Relaxed point defects in Er4Zr3O12 (P-1)

Each is one defect in a periodic cell, named by the atoms that it adds and removes. Nearby atoms may have rearranged, and its site needn't be the most stable one. Unless it was free, the lattice is the bulk crystal's, which may come from another functional.

Er in place of one O atom (Er17O47Zr12, charge -2, atomic moments summing to 0.6 μB), loosely relaxed in r2SCAN:
76
Lattice="7.3194 -6.2343 0.0047 7.2576 1.2885 -6.2786 10.5214 4.9459 6.2742" pbc="T T T"
Zr 14.609 -4.865 -6.108
Er 11.56 -3.284 -5.461
O 10.089 -1.537 -5.165
Zr 14.355 -1.477 -4.637
O 7.525 0.158 -4.343
Zr 8.291 -1.75 -4.171
Er 11.341 0.003 -3.838
O 12.499 -1.926 -3.711
O 10.17 1.87 -3.686
O 11.321 -4.351 -3.583
Er 16.553 -2.419 -3.123
O 15.241 -0.765 -2.707
O 9.545 -0.664 -2.691
O 13.62 3.271 -2.584
Er 9.459 -4.921 -2.467
O 8.357 -3.045 -2.544
Er 8.278 1.134 -2.431
Er 14.649 1.325 -2.432
Zr 12.658 -3.302 -2.163
O 6.023 0.874 -1.962
O 12.253 0.888 -1.954
O 18.627 1.094 -1.947
Zr 11.528 3.091 -1.853
O 10.792 -3.426 -1.159
O 9.565 2.654 -1.135
O 15.969 2.813 -1.088
O 13.11 -1.813 -0.774
Er 9.241 -1.745 -0.812
Er 14.476 4.535 -0.785
Er 15.342 -1.587 -0.625
O 6.976 -1.906 -0.504
O 8.25 0.391 -0.361
O 20.738 0.434 -0.425
O 1.971 0.52 -0.396
O 14.504 0.547 -0.298
O 12.333 4.198 -0.274
Zr 18.708 -0.143 -0.156
Zr 12.514 0.049 -0.103
Zr 6.276 0.023 -0.001
O 6.446 -4.233 0.258
O 4.299 -0.5 0.299
O 10.597 -0.483 0.394
O 23.153 -0.475 0.45
O 16.782 -0.45 0.554
Er 10.851 -4.588 0.686
O 11.856 1.841 0.7
O 18.188 1.828 0.718
O 5.746 1.874 0.681
Er 9.618 1.668 0.842
Er 15.97 1.703 0.949
O 9.21 -2.799 1.13
O 15.402 -2.853 1.182
O 14.462 3.378 1.179
O 6.436 -0.717 1.926
Zr 12.535 3.408 1.936
O 12.846 -0.919 1.952
O 19.041 -0.911 1.979
Zr 13.59 -2.925 2.13
O 11.488 -3.29 2.52
Er 16.698 -1.339 2.548
Er 10.678 -1.181 2.48
Er 15.637 4.858 2.474
O 10.407 2.98 2.617
O 9.294 0.523 2.739
O 15.619 0.601 2.822
O 16.727 2.969 2.822
O 12.612 1.991 3.533
O 13.735 4.347 3.538
O 14.793 -1.884 3.609
Er 13.701 0.101 3.845
Zr 10.516 1.697 4.22
O 17.599 -0.44 4.355
Zr 16.794 1.492 4.398
O 14.859 1.579 5.149
Er 13.344 3.249 5.389
O 11.106 3.164 5.525

Er in place of one O atom (Er17O47Zr12, atomic moments summing to 0.6 μB), loosely relaxed in r2SCAN:
76
Lattice="7.3194 -6.2343 0.0047 7.2576 1.2885 -6.2786 10.5214 4.9459 6.2742" pbc="T T T"
Zr 14.599 -4.911 -6.155
Er 11.56 -3.289 -5.469
O 10.082 -1.554 -5.149
Zr 14.27 -1.561 -4.793
O 7.494 0.176 -4.321
Zr 8.275 -1.718 -4.154
Er 11.318 -0.051 -3.831
O 12.512 -1.953 -3.738
O 11.339 -4.349 -3.569
O 10.228 1.877 -3.603
Er 16.439 -2.464 -3.166
O 9.515 -0.649 -2.691
O 8.36 -3.046 -2.567
O 13.641 3.176 -2.581
Er 9.466 -4.921 -2.443
O 16.114 -0.536 -2.363
Er 8.223 1.124 -2.429
Er 14.768 1.283 -2.414
Zr 12.624 -3.295 -2.174
O 12.244 0.805 -1.978
O 6.006 0.891 -1.93
O 18.6 1.005 -1.926
Zr 11.558 2.828 -1.877
O 10.781 -3.431 -1.133
O 9.532 2.845 -1.11
O 15.97 2.803 -1.076
O 13.079 -1.785 -0.816
Er 9.235 -1.733 -0.82
Er 14.405 4.519 -0.799
O 19.45 -1.822 -0.71
O 6.975 -1.88 -0.586
Er 15.288 -1.602 -0.568
O 1.988 0.501 -0.379
O 8.243 0.458 -0.357
O 20.748 0.471 -0.378
O 14.48 0.531 -0.281
Zr 12.503 0.043 -0.051
Zr 18.768 -0.012 -0.011
O 6.419 -4.274 0.149
Zr 6.298 0.031 0.05
O 4.323 -0.506 0.364
O 23.137 -0.507 0.434
O 10.566 -0.417 0.392
O 16.827 -0.48 0.524
O 11.856 1.983 0.506
Er 10.832 -4.6 0.714
O 18.181 1.855 0.722
Er 9.61 1.744 0.826
O 5.706 1.864 0.762
Er 15.94 1.702 0.937
O 9.186 -2.778 1.138
O 14.37 3.376 1.136
O 15.357 -2.844 1.22
O 12.817 -0.922 1.933
O 19.142 -0.914 1.907
O 6.592 -0.832 1.956
Zr 12.527 3.356 2.03
Zr 13.546 -2.946 2.203
Er 10.555 -1.167 2.446
Er 16.662 -1.362 2.542
Er 15.62 4.85 2.467
O 10.444 2.997 2.624
O 11.429 -3.234 2.691
O 9.315 0.63 2.721
O 15.598 0.573 2.798
O 16.698 2.953 2.77
O 12.594 1.945 3.538
O 14.756 -1.9 3.626
O 13.726 4.321 3.552
Er 13.686 0.073 3.85
Zr 10.511 1.662 4.235
O 17.64 -0.46 4.292
Zr 16.78 1.477 4.34
O 14.851 1.576 5.126
Er 13.369 3.243 5.422
O 11.126 3.135 5.531

Er in place of one O atom (Er17O47Zr12, charge +2, atomic moments summing to 0.8 μB), loosely relaxed in r2SCAN:
76
Lattice="7.3194 -6.2343 0.0047 7.2576 1.2885 -6.2786 10.5214 4.9459 6.2742" pbc="T T T"
Zr 7.26 1.261 -6.245
Er 11.57 -3.288 -5.468
O 10.086 -1.543 -5.147
Zr 14.275 -1.488 -4.798
O 7.508 0.236 -4.344
Zr 8.277 -1.704 -4.154
Er 11.323 -0.056 -3.845
O 12.535 -1.946 -3.744
O 11.338 -4.336 -3.559
O 10.226 1.874 -3.58
Er 16.482 -2.482 -3.155
O 9.519 -0.652 -2.687
O 8.358 -3.041 -2.564
O 15.934 -0.597 -2.477
O 13.593 3.174 -2.548
Er 9.449 -4.923 -2.437
Er 8.249 1.096 -2.426
Er 14.753 1.297 -2.408
Zr 12.567 -3.306 -2.166
O 12.273 0.818 -1.973
O 6.019 0.938 -1.938
O 18.568 0.973 -1.929
Zr 11.628 2.789 -1.777
O 10.777 -3.423 -1.116
O 15.97 2.802 -1.092
O 9.57 2.901 -1.131
O 13.107 -1.791 -0.856
Er 9.232 -1.738 -0.823
Er 14.428 4.532 -0.791
O 6.97 -1.878 -0.55
O 19.478 -1.844 -0.643
Er 15.298 -1.575 -0.554
O 8.248 0.464 -0.371
O 20.757 0.48 -0.391
O 1.963 0.506 -0.348
O 14.476 0.532 -0.271
Zr 12.508 0.008 -0.044
Zr 18.793 0.009 0.012
Zr 6.291 0.062 0.04
O 6.474 -4.29 0.252
O 4.32 -0.494 0.347
O 23.132 -0.506 0.437
O 10.57 -0.443 0.395
O 11.839 1.982 0.427
O 16.837 -0.471 0.493
Er 10.831 -4.613 0.717
O 18.19 1.87 0.726
Er 9.597 1.741 0.835
O 5.696 1.882 0.766
Er 15.943 1.709 0.934
O 9.168 -2.827 1.143
O 14.375 3.375 1.138
O 15.352 -2.851 1.211
O 12.808 -0.949 1.925
O 19.119 -0.904 1.931
O 6.557 -0.795 1.947
Zr 12.528 3.364 2.02
Zr 13.554 -2.936 2.215
Er 10.556 -1.175 2.44
Er 16.678 -1.362 2.522
Er 15.608 4.846 2.472
O 10.449 2.981 2.594
O 9.309 0.611 2.709
O 11.424 -3.242 2.773
O 15.622 0.577 2.801
O 16.712 2.976 2.786
O 12.595 1.929 3.516
O 13.709 4.325 3.547
O 14.764 -1.913 3.615
Er 13.702 0.073 3.839
Zr 10.504 1.637 4.206
O 17.62 -0.466 4.312
Zr 16.784 1.494 4.34
O 14.878 1.57 5.139
Er 13.38 3.231 5.411
O 11.117 3.134 5.488

Er in place of one O atom (Er17O47Zr12, charge +3), loosely relaxed in HSE06:
76
Lattice="7.3194 -6.2343 0.0047 7.2576 1.2885 -6.2786 10.5214 4.9459 6.2742" pbc="T T T"
Er 11.566 -3.289 -5.482
O 10.083 -1.53 -5.148
Zr 14.283 -1.495 -4.776
O 7.515 0.233 -4.358
Zr 8.28 -1.711 -4.148
Er 11.317 -0.05 -3.855
O 12.543 -1.945 -3.756
O 11.321 -4.324 -3.557
O 10.253 1.879 -3.571
Er 16.619 -2.456 -3.129
O 9.511 -0.658 -2.685
O 8.342 -3.028 -2.537
O 15.87 -0.613 -2.526
Er 8.264 1.096 -2.476
O 13.561 3.173 -2.516
Er 9.417 -4.927 -2.444
Er 14.755 1.301 -2.408
Zr 12.513 -3.318 -2.178
O 12.302 0.804 -1.967
O 6.028 0.994 -1.935
O 18.556 0.993 -1.914
Zr 11.71 2.747 -1.662
O 9.583 2.96 -1.174
O 10.768 -3.418 -1.109
O 15.978 2.798 -1.105
O 13.125 -1.818 -0.872
Er 9.219 -1.74 -0.818
Er 14.448 4.549 -0.78
Er 15.307 -1.543 -0.556
O 6.96 -1.895 -0.484
O 19.524 -1.887 -0.521
O 1.954 0.485 -0.364
O 8.241 0.472 -0.406
O 20.757 0.477 -0.412
O 14.467 0.523 -0.265
Zr 12.507 -0.04 -0.054
Zr 18.805 0.016 0.025
Zr 6.294 0.07 0.043
Zr 17.773 6.204 0.009
O 6.479 -4.288 0.278
O 4.326 -0.497 0.323
O 10.569 -0.464 0.398
O 11.811 1.956 0.37
O 16.844 -0.466 0.471
O 23.134 -0.496 0.45
Er 10.819 -4.66 0.696
Er 9.57 1.742 0.83
O 18.207 1.84 0.773
O 5.682 1.856 0.815
Er 15.947 1.715 0.93
O 14.386 3.377 1.141
O 9.123 -2.887 1.17
O 15.339 -2.842 1.19
O 12.808 -0.957 1.907
O 19.095 -0.89 1.946
O 6.545 -0.818 1.932
Zr 12.528 3.388 1.989
Zr 13.553 -2.935 2.225
Er 16.684 -1.351 2.514
Er 10.58 -1.136 2.452
Er 15.602 4.845 2.473
O 10.452 2.984 2.553
O 9.306 0.621 2.694
O 11.438 -3.198 2.832
O 15.634 0.584 2.8
O 16.718 2.984 2.799
O 12.586 1.931 3.483
O 13.686 4.329 3.521
O 14.757 -1.922 3.6
Er 13.71 0.085 3.828
Zr 10.505 1.659 4.176
O 17.599 -0.454 4.321
Zr 16.778 1.502 4.34
O 14.878 1.565 5.136
Er 13.371 3.228 5.394
O 11.104 3.138 5.462

Er in place of one O atom (Er17O47Zr12, charge +2, atomic moments summing to 0.8 μB), relaxed in HSE06:
76
Lattice="7.3194 -6.2343 0.0047 7.2576 1.2885 -6.2786 10.5214 4.9459 6.2742" pbc="T T T"
Er 11.564 -3.29 -5.472
O 10.074 -1.536 -5.149
Zr 14.246 -1.493 -4.817
O 7.499 0.226 -4.356
Zr 8.273 -1.71 -4.147
O 12.52 -1.951 -3.752
Er 11.307 -0.051 -3.84
O 11.35 -4.344 -3.561
O 10.219 1.887 -3.569
Er 16.455 -2.478 -3.17
O 9.503 -0.661 -2.692
O 8.352 -3.046 -2.558
O 15.958 -0.585 -2.465
O 13.589 3.176 -2.539
Er 9.454 -4.925 -2.441
Er 8.227 1.085 -2.431
Er 14.765 1.3 -2.411
Zr 12.569 -3.302 -2.175
O 12.268 0.832 -1.965
O 6.013 0.932 -1.931
O 18.576 0.987 -1.917
Zr 11.637 2.793 -1.757
O 10.777 -3.44 -1.124
O 15.984 2.797 -1.094
O 9.62 2.94 -1.142
O 13.1 -1.781 -0.873
Er 9.233 -1.743 -0.817
Er 14.429 4.534 -0.787
O 6.968 -1.875 -0.556
O 19.496 -1.843 -0.623
Er 15.299 -1.562 -0.554
O 1.953 0.496 -0.355
O 8.238 0.479 -0.369
O 20.755 0.478 -0.393
O 14.476 0.525 -0.27
Zr 12.506 0.005 -0.05
Zr 18.797 0.004 0.017
Zr 6.289 0.065 0.048
Zr 17.776 6.197 0.01
O 6.468 -4.298 0.244
O 4.317 -0.492 0.352
O 23.134 -0.508 0.431
O 10.574 -0.435 0.399
O 11.844 1.986 0.411
O 16.846 -0.465 0.5
Er 10.825 -4.623 0.717
Er 9.604 1.746 0.831
O 5.684 1.877 0.79
O 18.201 1.85 0.751
Er 15.951 1.705 0.933
O 9.174 -2.823 1.149
O 14.38 3.378 1.142
O 15.346 -2.843 1.21
O 12.801 -0.967 1.917
O 19.125 -0.907 1.93
O 6.562 -0.795 1.941
Zr 12.534 3.369 2.016
Zr 13.554 -2.94 2.224
Er 16.678 -1.358 2.522
Er 10.562 -1.177 2.453
Er 15.61 4.846 2.467
O 10.46 2.985 2.585
O 9.328 0.622 2.711
O 11.416 -3.248 2.823
O 15.623 0.577 2.803
O 16.715 2.966 2.784
O 12.595 1.93 3.507
O 13.706 4.32 3.54
O 14.757 -1.914 3.612
Er 13.703 0.072 3.84
Zr 10.513 1.641 4.194
O 17.614 -0.463 4.312
Zr 16.783 1.494 4.334
O 14.878 1.564 5.135
Er 13.378 3.23 5.408
O 11.116 3.135 5.474

Er in place of one O atom (Er17O47Zr12, charge +1, atomic moments summing to 1.5 μB), loosely relaxed in HSE06:
76
Lattice="7.3194 -6.2343 0.0047 7.2576 1.2885 -6.2786 10.5214 4.9459 6.2742" pbc="T T T"
Zr 14.592 -4.912 -6.17
Er 11.55 -3.295 -5.475
O 10.081 -1.54 -5.147
Zr 14.236 -1.551 -4.817
O 7.504 0.168 -4.339
Zr 8.281 -1.729 -4.151
Er 11.317 -0.05 -3.84
O 12.506 -1.952 -3.745
O 11.337 -4.342 -3.559
O 10.278 1.906 -3.535
Er 16.41 -2.465 -3.189
O 9.511 -0.651 -2.687
O 8.354 -3.04 -2.552
O 13.595 3.157 -2.551
Er 8.223 1.099 -2.462
Er 9.451 -4.924 -2.441
O 16.09 -0.549 -2.381
Er 14.785 1.277 -2.412
Zr 12.59 -3.304 -2.177
O 12.278 0.822 -1.965
O 6.006 0.919 -1.927
O 18.59 1.013 -1.913
Zr 11.623 2.78 -1.808
O 9.606 2.934 -1.156
O 10.785 -3.429 -1.117
O 15.981 2.799 -1.09
O 13.086 -1.779 -0.851
Er 9.229 -1.732 -0.814
Er 14.432 4.533 -0.784
O 19.482 -1.846 -0.67
O 6.968 -1.866 -0.576
Er 15.295 -1.574 -0.552
O 1.98 0.494 -0.375
O 8.236 0.486 -0.377
O 20.751 0.465 -0.391
O 14.474 0.524 -0.269
Zr 6.295 0.045 0.05
Zr 12.505 0.008 -0.04
Zr 18.783 -0.014 -0.005
O 6.41 -4.284 0.151
O 4.319 -0.493 0.363
O 23.144 -0.504 0.449
O 10.568 -0.424 0.406
O 11.837 1.991 0.414
O 16.842 -0.48 0.518
Er 10.816 -4.615 0.72
O 18.199 1.834 0.748
Er 9.599 1.747 0.821
O 5.686 1.863 0.794
Er 15.95 1.702 0.934
O 14.372 3.373 1.134
O 9.168 -2.791 1.156
O 15.339 -2.849 1.211
O 12.812 -0.957 1.92
O 19.14 -0.913 1.911
O 6.574 -0.832 1.948
Zr 12.531 3.363 2.013
Zr 13.545 -2.948 2.223
Er 16.674 -1.358 2.54
Er 10.556 -1.169 2.468
Er 15.613 4.844 2.473
O 10.454 2.992 2.585
O 9.319 0.631 2.705
O 11.419 -3.239 2.793
O 15.611 0.57 2.802
O 16.706 2.952 2.769
O 12.59 1.934 3.501
O 13.705 4.319 3.536
O 14.75 -1.92 3.615
Er 13.693 0.076 3.846
Zr 10.515 1.672 4.211
O 17.631 -0.445 4.296
Zr 16.774 1.489 4.336
O 14.85 1.573 5.121
Er 13.368 3.244 5.413
O 11.121 3.145 5.495

Er in place of one O atom (Er17O47Zr12, atomic moments summing to 0.6 μB), relaxed in HSE06:
76
Lattice="7.3194 -6.2343 0.0047 7.2576 1.2885 -6.2786 10.5214 4.9459 6.2742" pbc="T T T"
Zr 14.591 -4.916 -6.166
Er 11.561 -3.291 -5.469
O 10.077 -1.55 -5.145
Zr 14.26 -1.561 -4.794
O 7.495 0.175 -4.329
Zr 8.274 -1.719 -4.149
Er 11.313 -0.048 -3.828
O 12.512 -1.957 -3.734
O 11.341 -4.351 -3.566
O 10.23 1.878 -3.6
Er 16.458 -2.461 -3.174
O 9.504 -0.654 -2.69
O 8.354 -3.046 -2.565
O 13.645 3.18 -2.582
Er 9.462 -4.922 -2.443
O 16.118 -0.538 -2.37
Er 8.227 1.119 -2.427
Er 14.778 1.287 -2.415
Zr 12.604 -3.297 -2.171
O 12.243 0.81 -1.972
O 6.01 0.904 -1.924
O 18.597 1.014 -1.917
Zr 11.563 2.834 -1.884
O 10.777 -3.438 -1.129
O 9.532 2.846 -1.121
O 15.98 2.801 -1.076
O 13.084 -1.784 -0.83
Er 9.226 -1.735 -0.812
Er 14.402 4.519 -0.799
O 19.445 -1.814 -0.723
O 6.967 -1.876 -0.592
Er 15.291 -1.594 -0.566
O 1.977 0.496 -0.378
O 8.236 0.457 -0.354
O 20.747 0.472 -0.377
O 14.479 0.527 -0.285
Zr 12.503 0.04 -0.057
Zr 18.773 -0.012 -0.008
Zr 6.295 0.025 0.053
O 6.423 -4.284 0.152
O 4.321 -0.501 0.365
O 23.14 -0.509 0.433
O 10.571 -0.417 0.39
O 16.834 -0.477 0.526
O 11.865 1.976 0.519
Er 10.83 -4.604 0.717
O 18.186 1.845 0.74
Er 9.617 1.747 0.818
O 5.706 1.853 0.774
Er 15.942 1.7 0.936
O 9.177 -2.778 1.141
O 14.366 3.381 1.138
O 15.351 -2.836 1.221
O 12.82 -0.927 1.926
O 19.148 -0.923 1.902
O 6.593 -0.84 1.954
Zr 12.529 3.35 2.038
Zr 13.544 -2.947 2.206
Er 10.564 -1.164 2.446
Er 16.66 -1.358 2.542
Er 15.618 4.852 2.469
O 10.448 3.002 2.621
O 11.437 -3.232 2.682
O 9.327 0.635 2.718
O 15.604 0.576 2.805
O 16.702 2.951 2.767
O 12.592 1.944 3.543
O 14.749 -1.902 3.623
O 13.719 4.32 3.552
Er 13.686 0.071 3.851
Zr 10.512 1.667 4.226
O 17.632 -0.447 4.293
Zr 16.778 1.486 4.341
O 14.854 1.569 5.127
Er 13.369 3.244 5.424
O 11.124 3.139 5.516

Er in place of one O atom (Er17O47Zr12, charge -1), loosely relaxed in HSE06:
76
Lattice="7.3194 -6.2343 0.0047 7.2576 1.2885 -6.2786 10.5214 4.9459 6.2742" pbc="T T T"
Zr 14.593 -4.878 -6.125
Er 11.561 -3.304 -5.468
O 10.077 -1.553 -5.146
Zr 14.277 -1.612 -4.787
O 7.496 0.141 -4.334
Zr 8.28 -1.727 -4.149
O 12.5 -1.952 -3.76
Er 11.313 -0.046 -3.825
O 11.318 -4.357 -3.58
O 10.247 1.887 -3.59
Er 16.431 -2.448 -3.154
O 9.506 -0.647 -2.69
O 8.351 -3.042 -2.558
O 13.646 3.167 -2.582
Er 8.194 1.139 -2.456
Er 9.47 -4.915 -2.446
Er 14.792 1.259 -2.425
O 16.225 -0.502 -2.31
Zr 12.648 -3.284 -2.191
O 12.238 0.817 -1.967
O 5.998 0.888 -1.923
O 18.616 1.039 -1.913
Zr 11.543 2.837 -1.916
O 10.776 -3.435 -1.134
O 9.582 2.845 -1.097
O 15.981 2.801 -1.074
O 13.045 -1.798 -0.771
Er 9.227 -1.725 -0.812
Er 14.403 4.516 -0.802
O 19.447 -1.821 -0.74
O 6.962 -1.878 -0.595
Er 15.264 -1.624 -0.586
O 1.982 0.495 -0.39
O 8.229 0.469 -0.361
O 20.742 0.461 -0.376
O 14.477 0.517 -0.297
Zr 12.502 0.035 -0.047
Zr 18.755 -0.025 -0.026
O 6.405 -4.272 0.102
Zr 6.299 0.013 0.06
O 4.318 -0.504 0.371
O 23.144 -0.505 0.426
O 10.562 -0.401 0.395
O 16.831 -0.484 0.533
O 11.871 1.979 0.528
Er 10.812 -4.591 0.718
O 18.185 1.828 0.747
Er 9.619 1.742 0.817
O 5.699 1.833 0.799
Er 15.942 1.692 0.931
O 14.367 3.382 1.133
O 15.347 -2.844 1.22
O 9.176 -2.745 1.157
O 12.822 -0.914 1.938
O 19.154 -0.926 1.888
O 6.604 -0.855 1.957
Zr 12.531 3.353 2.035
Zr 13.538 -2.953 2.202
Er 16.653 -1.358 2.538
Er 10.565 -1.164 2.456
Er 15.623 4.867 2.466
O 10.447 3.008 2.624
O 11.444 -3.224 2.681
O 9.327 0.64 2.72
O 15.591 0.573 2.798
O 16.695 2.946 2.757
O 12.594 1.951 3.538
O 13.722 4.32 3.55
O 14.746 -1.904 3.623
Er 13.679 0.073 3.857
Zr 10.517 1.682 4.234
O 17.635 -0.439 4.273
Zr 16.775 1.484 4.332
O 14.843 1.572 5.12
Er 13.363 3.25 5.425
O 11.131 3.132 5.531

Er in place of one O atom (Er17O47Zr12, charge -2, atomic moments summing to 0.6 μB), loosely relaxed in HSE06:
76
Lattice="7.3194 -6.2343 0.0047 7.2576 1.2885 -6.2786 10.5214 4.9459 6.2742" pbc="T T T"
Zr 14.602 -4.871 -6.122
Er 11.566 -3.29 -5.459
O 10.083 -1.539 -5.162
Zr 14.349 -1.472 -4.633
O 7.53 0.162 -4.355
Zr 8.287 -1.747 -4.168
Er 11.333 0.007 -3.834
O 12.497 -1.927 -3.713
O 10.176 1.877 -3.681
O 11.317 -4.356 -3.583
Er 16.56 -2.42 -3.137
O 15.252 -0.763 -2.72
O 9.534 -0.666 -2.692
O 13.622 3.273 -2.588
Er 9.458 -4.924 -2.464
O 8.353 -3.044 -2.545
Er 8.28 1.136 -2.424
Er 14.654 1.321 -2.436
Zr 12.641 -3.302 -2.162
O 6.024 0.878 -1.953
O 12.257 0.883 -1.949
O 18.625 1.099 -1.94
Zr 11.538 3.085 -1.866
O 10.783 -3.433 -1.153
O 9.579 2.658 -1.147
O 15.974 2.813 -1.092
O 13.112 -1.808 -0.783
Er 9.233 -1.743 -0.808
Er 14.47 4.534 -0.786
Er 15.338 -1.582 -0.627
O 6.965 -1.902 -0.514
O 8.248 0.393 -0.356
O 20.736 0.43 -0.425
O 1.962 0.517 -0.391
O 14.503 0.545 -0.302
O 12.325 4.2 -0.281
Zr 18.713 -0.144 -0.151
Zr 12.518 0.045 -0.105
Zr 6.279 0.022 0.005
O 6.459 -4.239 0.268
O 4.301 -0.493 0.304
O 10.603 -0.483 0.391
O 23.157 -0.478 0.442
O 16.79 -0.445 0.553
Er 10.854 -4.591 0.689
O 11.867 1.83 0.72
O 18.19 1.825 0.732
O 5.751 1.866 0.695
Er 9.626 1.672 0.835
Er 15.973 1.703 0.946
O 9.192 -2.796 1.129
O 15.395 -2.846 1.18
O 14.455 3.385 1.182
O 6.438 -0.724 1.925
Zr 12.537 3.398 1.948
O 12.844 -0.93 1.954
O 19.044 -0.927 1.979
Zr 13.592 -2.926 2.137
O 11.494 -3.288 2.511
Er 16.695 -1.335 2.546
Er 10.679 -1.181 2.481
Er 15.638 4.864 2.478
O 10.408 2.982 2.615
O 9.303 0.53 2.734
O 15.625 0.605 2.826
O 16.731 2.969 2.816
O 12.609 1.992 3.547
O 13.729 4.346 3.539
O 14.788 -1.887 3.606
Er 13.703 0.099 3.849
Zr 10.514 1.698 4.211
O 17.588 -0.427 4.357
Zr 16.793 1.502 4.393
O 14.866 1.572 5.152
Er 13.344 3.251 5.393
O 11.102 3.17 5.509

Er in place of one O atom (Er17O47Zr12, charge -3), loosely relaxed in HSE06:
76
Lattice="7.3194 -6.2343 0.0047 7.2576 1.2885 -6.2786 10.5214 4.9459 6.2742" pbc="T T T"
Zr 14.581 -4.856 -6.105
O 10.069 -1.542 -5.165
Zr 14.224 -1.613 -4.792
O 7.517 0.143 -4.332
Zr 8.274 -1.757 -4.177
O 12.444 -1.93 -3.751
Er 11.322 0.022 -3.801
O 11.31 -4.36 -3.594
O 10.199 1.92 -3.64
Er 16.386 -2.404 -3.209
O 9.527 -0.641 -2.684
O 8.35 -3.039 -2.553
O 13.588 3.234 -2.592
Er 9.452 -4.922 -2.467
O 16.069 -0.468 -2.427
Er 8.258 1.163 -2.44
Er 14.715 1.294 -2.421
Zr 12.686 -3.281 -2.214
Zr 11.518 3.181 -1.979
O 12.276 0.847 -1.937
O 6.023 0.905 -1.922
O 18.6 1.2 -1.868
O 10.807 -3.419 -1.171
O 9.613 2.772 -1.138
O 15.952 2.811 -1.095
Er 9.22 -1.741 -0.81
Er 14.429 4.508 -0.798
O 13.09 -1.862 -0.713
O 6.927 -1.882 -0.596
Er 15.284 -1.624 -0.607
O 8.252 0.431 -0.357
O 20.739 0.391 -0.421
O 1.958 0.497 -0.403
O 14.485 0.509 -0.305
Zr 18.772 -0.185 -0.16
O 12.271 4.067 -0.195
Zr 12.484 0.023 -0.072
O 6.352 -4.272 0.109
Zr 6.297 0.023 0.051
O 4.316 -0.5 0.345
O 10.576 -0.531 0.438
O 23.141 -0.499 0.432
O 16.835 -0.492 0.491
Er 10.839 -4.584 0.665
Er 22.037 1.636 0.798
Er 9.652 1.703 0.835
O 11.892 1.734 0.848
O 5.757 1.813 0.799
O 18.197 1.792 0.768
Er 15.983 1.683 0.906
O 9.033 -2.917 1.029
O 15.373 -2.832 1.2
O 14.473 3.377 1.178
Zr 12.554 3.403 1.947
O 6.538 -0.855 1.952
O 12.873 -0.899 1.973
O 19.098 -0.9 1.964
Zr 13.545 -2.886 2.18
O 11.374 -3.251 2.377
Er 16.699 -1.326 2.511
Er 15.648 4.87 2.471
Er 10.651 -1.143 2.631
O 10.448 3.043 2.592
O 9.305 0.655 2.72
O 15.598 0.597 2.782
O 16.713 2.957 2.776
O 13.749 4.348 3.547
O 14.84 -1.899 3.623
O 12.605 2.011 3.577
Er 13.672 0.081 3.839
Zr 10.508 1.76 4.202
O 17.609 -0.417 4.299
Zr 16.763 1.49 4.332
O 14.829 1.569 5.118
Er 13.335 3.254 5.397
O 11.095 3.166 5.552

O in place of one Zr atom (Er16O49Zr11, charge +2, atomic moments summing to 1.7 μB), loosely relaxed in r2SCAN:
76
Lattice="7.3194 -6.2343 0.0047 7.2576 1.2885 -6.2786 10.5214 4.9459 6.2742" pbc="T T T"
Er 11.655 -3.182 -5.59
O 14.121 -2.964 -5.414
O 10.167 -1.517 -5.225
O 14.804 -2.006 -4.706
O 7.541 0.441 -4.371
Zr 8.315 -1.561 -4.331
Er 11.423 -0.084 -3.806
O 10.339 1.814 -3.563
O 11.382 -3.963 -3.477
O 11.944 -2.556 -3.362
O 8.37 -2.981 -2.794
O 9.472 -0.616 -2.769
O 13.583 3.258 -2.757
O 16.013 -0.584 -2.625
Er 14.643 1.347 -2.55
Er 9.382 -4.84 -2.39
Er 8.417 1.372 -2.436
O 14.536 -3.079 -2.292
Zr 11.506 2.911 -2.116
O 18.563 0.96 -1.971
O 5.95 0.764 -1.922
O 12.224 0.914 -1.899
Zr 12.705 -3.514 -1.549
O 15.955 2.919 -1.169
O 9.722 2.824 -1.13
O 10.627 -3.429 -0.988
Er 9.166 -1.665 -0.953
Er 14.374 4.571 -0.912
O 6.929 -1.887 -0.812
O 19.453 -1.845 -0.752
Er 15.425 -1.73 -0.807
O 14.513 0.509 -0.475
O 1.959 0.448 -0.399
O 8.258 0.483 -0.373
O 20.786 0.547 -0.404
O 13.216 -1.903 -0.337
Zr 18.803 0.009 -0.012
Zr 12.555 0.062 0.013
Zr 6.335 -0.145 0.087
O 10.593 -0.579 0.355
O 4.3 -0.515 0.392
O 16.856 -0.485 0.369
O 23.138 -0.32 0.39
O 5.639 1.877 0.502
O 18.184 1.883 0.635
Er 10.747 -4.702 0.839
Er 9.659 1.714 0.832
Er 15.922 1.733 0.756
O 11.929 1.857 0.777
O 8.808 -3.095 1.097
O 15.448 -2.852 1.133
O 14.371 3.478 1.075
O 19.106 -0.857 1.928
Zr 13.572 -2.827 1.952
O 6.382 -0.784 2.005
O 12.785 -0.847 2
Zr 12.564 3.403 2.035
Er 10.549 -1.263 2.438
Er 16.658 -1.32 2.431
Er 15.682 4.936 2.423
O 11.444 -3.256 2.521
O 16.726 3.084 2.53
O 9.336 0.602 2.701
O 15.596 0.656 2.652
O 10.453 3.055 2.687
O 14.76 -1.852 3.504
O 13.783 4.502 3.509
O 12.659 2.033 3.612
Er 13.715 0.107 3.792
Zr 16.816 1.683 4.059
Zr 10.512 1.618 4.181
O 17.565 -0.299 4.385
O 15.035 1.589 5.112
Er 13.462 3.288 5.37
O 11.175 3.039 5.639
Zr 10.565 4.827 6.222
